Relaxed structures: Fm-3m ScS(100) on Pm-3m Fe4N(100)

1 cell of ScS(100) on 1 of Fe4N(100), with [01-1] along [010]; the film is strained by +3.0% and +3.0% in the plane and −0.7% along its normal. The learned potential PET-MAD placed the film on the substrate, for up to three pairs of terminations. DFT then relaxed up to 6 Å on each side of the interface, with the rest of the substrate held and the rest of the film rigid, and the same atoms of each slab alone.

The strained slab of Fm-3m ScS(100) alone (5 S and 5 Sc atoms), relaxed in r2SCAN+rVV10:
10
Lattice="3.7894 0 0 0 3.7894 0 0 0 24" pbc="T T F"
S 0.003 1.892 6.723
Sc 1.898 3.786 7.032
Sc 0.003 1.893 9.38
S 1.898 3.788 9.468
Sc 1.896 0.003 12.003
S 0.001 1.898 12.003
S 1.897 0 14.534
Sc 0.006 1.897 14.602
Sc 1.898 3.789 16.985
S 0.004 1.895 17.258

The interface (16 Fe, 4 N, 5 S and 5 Sc atoms), relaxed in r2SCAN+rVV10:
30
Lattice="3.7894 0 0 0 3.7894 0 0 0 40.32" pbc="T T F"
Fe 0 0 7.32
Fe 1.895 1.895 7.32
Fe 1.895 0 9.214
Fe 0 1.895 9.214
N 1.895 1.895 9.214
Fe 0 0 11.109
Fe 1.895 1.895 11.109
Fe 1.895 0 13.004
Fe 0 1.895 13.004
N 1.895 1.895 13.004
Fe 0 0 14.898
Fe 1.895 1.895 14.898
Fe 1.898 0.06 16.785
Fe 0.003 1.957 16.774
N 1.898 1.955 16.772
Fe 0.008 0.158 18.569
Fe 1.903 2.068 18.663
Fe 1.91 0.309 20.247
Fe 0.014 2.201 20.273
N 1.909 2.206 20.729
Sc 1.905 2.151 22.827
S 0.01 0.247 23.083
Sc 0.009 0.24 25.626
S 1.904 2.137 25.559
S 0.01 0.245 28.172
Sc 1.904 2.14 28.172
S 1.905 2.137 30.703
Sc 0.014 0.245 30.77
Sc 1.907 2.136 33.154
S 0.012 0.242 33.426
